Relaxed surfaces of KNiPtGe2 (F222)

Miller indices refer to the conventional cell with roughly a = 5.5 Å, b = 6.0 Å, c = 12.9 Å. A slab's termination, or an adsorbate's site, needn't be the most stable one. Unless it was free, the lattice is the bulk crystal's, which may come from another functional.

A (001) slab (8 Ge, 4 K, 4 Ni and 4 Pt atoms), relaxed in r2SCAN:
20
Lattice="5.4504 0 0 0 5.8395 0 0 0 29.1051" pbc="T T F"
K 0 0 8.125
Ge 2.725 0 9.827
Ge 0 2.92 9.771
Ni 1.364 1.475 11.18
Pt 4.091 1.478 11.172
Pt 1.359 4.361 11.172
Ni 4.086 4.365 11.18
Ge 0 0 12.514
Ge 2.725 2.92 12.543
K 2.725 0 14.551
K 0 2.92 14.554
Ge 0 0 16.562
Ge 2.725 2.92 16.591
Pt 1.366 1.442 17.933
Ni 4.089 1.445 17.926
Ni 1.361 4.395 17.926
Pt 4.085 4.398 17.933
Ge 2.725 0 19.334
Ge 0 2.92 19.278
K 2.725 2.92 20.98

A (001) slab with H added as an adsorbate (16 Ge, 1 H, 8 K, 8 Ni and 8 Pt atoms), relaxed in r2SCAN with the first 22 atoms held:
41
Lattice="5.4504 5.8395 0 -5.4504 5.8395 0 0 0 29.1051" pbc="T T F"
K 0 0 6.875
K 0 5.84 6.875
Ge 0 2.92 8.521
Ge 0 8.759 8.521
Ge -2.725 5.84 8.577
Ge 2.725 5.84 8.577
Pt -1.359 1.478 9.922
Ni 1.364 1.475 9.93
Ni -1.364 4.365 9.93
Pt 1.359 4.361 9.922
Pt -1.359 7.318 9.922
Ni 1.364 7.314 9.93
Ni -1.364 10.204 9.93
Pt 1.359 10.201 9.922
Ge 0 0 11.264
Ge -2.725 2.92 11.293
Ge 2.725 2.92 11.293
Ge 0 5.84 11.264
K 0 2.92 13.304
K -2.725 5.84 13.301
K 2.725 5.84 13.301
K 0 8.759 13.304
Ge -0.009 6.187 15.272
Ge 0.007 11.335 15.269
Ge -2.461 2.901 15.572
Ge 2.467 2.943 15.571
Ni 1.322 4.745 16.6
Ni 4.132 6.938 16.603
Pt -1.375 4.785 16.659
Pt -4.074 6.898 16.654
Ni -1.391 7.417 16.815
Pt 1.406 7.391 16.81
Pt -1.404 10.133 16.811
Ni 1.393 10.107 16.809
Ge 0.001 2.922 17.342
Ge 2.725 5.843 18.17
Ge 0.003 8.763 18.248
Ge -2.728 5.839 18.327
H 0.001 2.924 18.961
K -2.471 2.886 19.687
K 2.475 2.956 19.675

A (001) slab with H added as an adsorbate (16 Ge, 1 H, 8 K, 8 Ni and 8 Pt atoms), relaxed in r2SCAN with the first 22 atoms held:
41
Lattice="5.4504 5.8395 0 -5.4504 5.8395 0 0 0 29.1051" pbc="T T F"
K 0 0 6.875
K 0 5.84 6.875
Ge 0 2.92 8.521
Ge 0 8.759 8.521
Ge -2.725 5.84 8.577
Ge 2.725 5.84 8.577
Pt -1.359 1.478 9.922
Ni 1.364 1.475 9.93
Ni -1.364 4.365 9.93
Pt 1.359 4.361 9.922
Pt -1.359 7.318 9.922
Ni 1.364 7.314 9.93
Ni -1.364 10.204 9.93
Pt 1.359 10.201 9.922
Ge 0 0 11.264
Ge -2.725 2.92 11.293
Ge 2.725 2.92 11.293
Ge 0 5.84 11.264
K 0 2.92 13.304
K -2.725 5.84 13.301
K 2.725 5.84 13.301
K 0 8.759 13.304
Ge 0.016 0.016 15.286
Ge 2.725 2.928 15.303
Ge -0.016 5.823 15.286
Ge 2.725 8.751 15.303
Ni 1.361 4.393 16.643
Pt 4.087 4.409 16.637
Pt 1.363 7.27 16.637
Ni 4.09 7.286 16.643
Pt 1.352 1.484 16.684
Pt -1.352 4.355 16.684
Ni -1.359 7.299 16.672
Ni 1.359 10.22 16.672
Ge -2.725 5.84 17.971
Ge 2.725 5.84 18.047
Ge 0 8.759 18
Ge 0 2.92 18.058
H -2.725 5.84 19.599
K -2.746 2.95 19.718
K -2.704 8.729 19.718

A (001) slab with H added as an adsorbate (16 Ge, 1 H, 8 K, 8 Ni and 8 Pt atoms), relaxed in r2SCAN with the first 22 atoms held:
41
Lattice="5.4504 5.8395 0 -5.4504 5.8395 0 0 0 29.1051" pbc="T T F"
K 0 0 6.875
K 0 5.84 6.875
Ge 0 2.92 8.521
Ge 0 8.759 8.521
Ge -2.725 5.84 8.577
Ge 2.725 5.84 8.577
Pt -1.359 1.478 9.922
Ni 1.364 1.475 9.93
Ni -1.364 4.365 9.93
Pt 1.359 4.361 9.922
Pt -1.359 7.318 9.922
Ni 1.364 7.314 9.93
Ni -1.364 10.204 9.93
Pt 1.359 10.201 9.922
Ge 0 0 11.264
Ge -2.725 2.92 11.293
Ge 2.725 2.92 11.293
Ge 0 5.84 11.264
K 0 2.92 13.304
K -2.725 5.84 13.301
K 2.725 5.84 13.301
K 0 8.759 13.304
Ge -0.053 5.866 15.219
Ge 2.709 2.978 15.297
Ge 2.748 8.631 15.269
Ge -5.234 5.861 15.599
Pt -1.47 4.434 16.553
Ni 1.376 4.557 16.612
Ni -1.481 7.247 16.602
Ni 1.302 9.89 16.62
Pt 1.358 7.199 16.655
Pt -1.344 10.205 16.702
Ni -1.373 1.579 16.836
Pt 1.221 1.904 16.866
Ge -3.093 5.784 17.826
H -0.153 1.413 17.925
Ge -0.096 8.578 18.016
Ge 2.786 5.843 18.113
Ge -0.008 3.572 18.25
K 2.625 8.829 19.697
K -2.74 8.613 19.757

A (001) slab (16 Ge, 8 K, 8 Ni and 8 Pt atoms), relaxed in r2SCAN with the first 22 atoms held:
40
Lattice="5.4504 5.8395 0 -5.4504 5.8395 0 0 0 29.1051" pbc="T T F"
K 0 0 6.875
K 0 5.84 6.875
Ge 0 2.92 8.521
Ge 0 8.759 8.521
Ge -2.725 5.84 8.577
Ge 2.725 5.84 8.577
Pt -1.359 1.478 9.922
Ni 1.364 1.475 9.93
Ni -1.364 4.365 9.93
Pt 1.359 4.361 9.922
Pt -1.359 7.318 9.922
Ni 1.364 7.314 9.93
Ni -1.364 10.204 9.93
Pt 1.359 10.201 9.922
Ge 0 0 11.264
Ge -2.725 2.92 11.293
Ge 2.725 2.92 11.293
Ge 0 5.84 11.264
K 0 2.92 13.304
K -2.725 5.84 13.301
K 2.725 5.84 13.301
K 0 8.759 13.304
Ge 0.015 6.091 15.239
Ge -0.014 11.425 15.24
Ge -2.538 2.892 15.454
Ge 2.532 2.948 15.461
Pt -1.351 4.669 16.592
Ni 1.324 4.663 16.609
Pt -4.101 7.006 16.597
Ni 4.124 7.018 16.6
Ni -1.385 7.376 16.748
Pt 1.398 7.371 16.765
Pt -1.399 10.147 16.766
Ni 1.383 10.139 16.751
Ge 0 2.919 17.61
Ge 2.727 5.841 18.131
Ge -2.723 5.839 18.187
Ge 0 8.757 18.177
K -2.53 2.911 19.684
K 2.533 2.93 19.682

A (001) slab with CO added as an adsorbate (1 C, 16 Ge, 8 K, 8 Ni, 1 O and 8 Pt atoms), relaxed in r2SCAN with the first 22 atoms held:
42
Lattice="5.4504 5.8395 0 -5.4504 5.8395 0 0 0 29.1051" pbc="T T F"
K 0 0 6.875
K 0 5.84 6.875
Ge 0 2.92 8.521
Ge 0 8.759 8.521
Ge -2.725 5.84 8.577
Ge 2.725 5.84 8.577
Pt -1.359 1.478 9.922
Ni 1.364 1.475 9.93
Ni -1.364 4.365 9.93
Pt 1.359 4.361 9.922
Pt -1.359 7.318 9.922
Ni 1.364 7.314 9.93
Ni -1.364 10.204 9.93
Pt 1.359 10.201 9.922
Ge 0 0 11.264
Ge -2.725 2.92 11.293
Ge 2.725 2.92 11.293
Ge 0 5.84 11.264
K 0 2.92 13.304
K -2.725 5.84 13.301
K 2.725 5.84 13.301
K 0 8.759 13.304
Ge -0.003 5.708 15.17
Ge -2.72 8.693 15.181
Ge -0.118 0.279 15.733
Ge -3.049 3.453 15.806
Pt 1.584 7.086 16.356
Ni 1.494 4.419 16.542
Ni -1.228 7.299 16.458
Pt -1.21 9.947 16.556
Ni -1.24 2.064 16.784
Pt 1.469 1.718 16.888
Pt -1.314 4.69 16.945
Ni -4.185 4.951 17.606
Ge 3.22 5.975 17.748
Ge 0.307 8.528 17.815
Ge 0.219 3.322 18.231
Ge -2.379 6.364 18.364
C -4.644 5.039 19.268
K -2.584 2.815 19.79
K 3.235 3.485 19.819
O 0.398 10.855 20.372

A (001) slab with CO added as an adsorbate (1 C, 16 Ge, 8 K, 8 Ni, 1 O and 8 Pt atoms), relaxed in r2SCAN with the first 22 atoms held:
42
Lattice="5.4504 5.8395 0 -5.4504 5.8395 0 0 0 29.1051" pbc="T T F"
K 0 0 6.875
K 0 5.84 6.875
Ge 0 2.92 8.521
Ge 0 8.759 8.521
Ge -2.725 5.84 8.577
Ge 2.725 5.84 8.577
Pt -1.359 1.478 9.922
Ni 1.364 1.475 9.93
Ni -1.364 4.365 9.93
Pt 1.359 4.361 9.922
Pt -1.359 7.318 9.922
Ni 1.364 7.314 9.93
Ni -1.364 10.204 9.93
Pt 1.359 10.201 9.922
Ge 0 0 11.264
Ge -2.725 2.92 11.293
Ge 2.725 2.92 11.293
Ge 0 5.84 11.264
K 0 2.92 13.304
K -2.725 5.84 13.301
K 2.725 5.84 13.301
K 0 8.759 13.304
Ge 2.727 2.929 15.333
Ge 0.004 5.843 15.302
Ge 5.444 5.837 15.303
Ge 2.722 8.749 15.33
Ni -4.092 4.39 16.662
Pt -1.365 4.393 16.663
Ni 1.359 4.394 16.679
Pt 4.088 4.393 16.69
Pt -4.087 7.285 16.666
Ni -1.361 7.287 16.665
Pt 1.361 7.285 16.689
Ni 4.089 7.285 16.68
Ge -0.001 2.921 18.024
Ge 0 8.76 18.037
Ge -2.727 5.837 18.057
Ge 2.723 5.836 18.072
K -2.722 2.941 19.783
K -2.731 8.735 19.788
C 2.794 5.56 20.971
O 2.795 6.584 21.499

A (001) slab with CO added as an adsorbate (1 C, 16 Ge, 8 K, 8 Ni, 1 O and 8 Pt atoms), relaxed in r2SCAN with the first 22 atoms held:
42
Lattice="5.4504 5.8395 0 -5.4504 5.8395 0 0 0 29.1051" pbc="T T F"
K 0 0 6.875
K 0 5.84 6.875
Ge 0 2.92 8.521
Ge 0 8.759 8.521
Ge -2.725 5.84 8.577
Ge 2.725 5.84 8.577
Pt -1.359 1.478 9.922
Ni 1.364 1.475 9.93
Ni -1.364 4.365 9.93
Pt 1.359 4.361 9.922
Pt -1.359 7.318 9.922
Ni 1.364 7.314 9.93
Ni -1.364 10.204 9.93
Pt 1.359 10.201 9.922
Ge 0 0 11.264
Ge -2.725 2.92 11.293
Ge 2.725 2.92 11.293
Ge 0 5.84 11.264
K 0 2.92 13.304
K -2.725 5.84 13.301
K 2.725 5.84 13.301
K 0 8.759 13.304
Ge -0.003 0.007 15.298
Ge 2.725 2.926 15.336
Ge -0.001 5.834 15.302
Ge 2.73 8.743 15.333
Ni -4.088 4.394 16.65
Pt -1.366 4.391 16.676
Ni 1.363 4.401 16.687
Pt 4.086 4.406 16.676
Pt -4.083 7.282 16.679
Ni -1.359 7.284 16.665
Pt 1.366 7.27 16.679
Ni 4.088 7.274 16.694
Ge 0.005 2.92 18.023
Ge 0.011 8.769 18.011
Ge -2.731 5.829 18.066
Ge 2.722 5.832 18.101
K -2.71 2.928 19.785
K -2.704 8.709 19.783
C 0.311 4.076 20.736
O -0.687 4.51 21.107

A (001) slab (16 Ge, 8 K, 8 Ni and 8 Pt atoms), relaxed in r2SCAN with the first 22 atoms held:
40
Lattice="5.4504 5.8395 0 -5.4504 5.8395 0 0 0 29.1051" pbc="T T F"
K 0 0 6.875
K 0 5.84 6.875
Ge 0 2.92 8.521
Ge 0 8.759 8.521
Ge -2.725 5.84 8.577
Ge 2.725 5.84 8.577
Pt -1.359 1.478 9.922
Ni 1.364 1.475 9.93
Ni -1.364 4.365 9.93
Pt 1.359 4.361 9.922
Pt -1.359 7.318 9.922
Ni 1.364 7.314 9.93
Ni -1.364 10.204 9.93
Pt 1.359 10.201 9.922
Ge 0 0 11.264
Ge -2.725 2.92 11.293
Ge 2.725 2.92 11.293
Ge 0 5.84 11.264
K 0 2.92 13.304
K -2.725 5.84 13.301
K 2.725 5.84 13.301
K 0 8.759 13.304
Ge -0.008 0.013 15.313
Ge 2.721 2.929 15.348
Ge -0.006 5.847 15.314
Ge -2.731 2.933 15.356
Ni -4.094 4.421 16.687
Pt -1.371 4.414 16.697
Ni 1.356 4.407 16.682
Pt 4.078 4.413 16.686
Pt -4.091 7.29 16.688
Ni -1.364 7.295 16.682
Pt 1.358 7.289 16.687
Ni 4.086 7.296 16.685
Ge -0.003 2.932 18.036
Ge -0.003 8.775 18.03
Ge -2.728 5.858 18.099
Ge 2.719 5.852 18.09
K -2.73 2.932 19.736
K 2.723 2.936 19.735
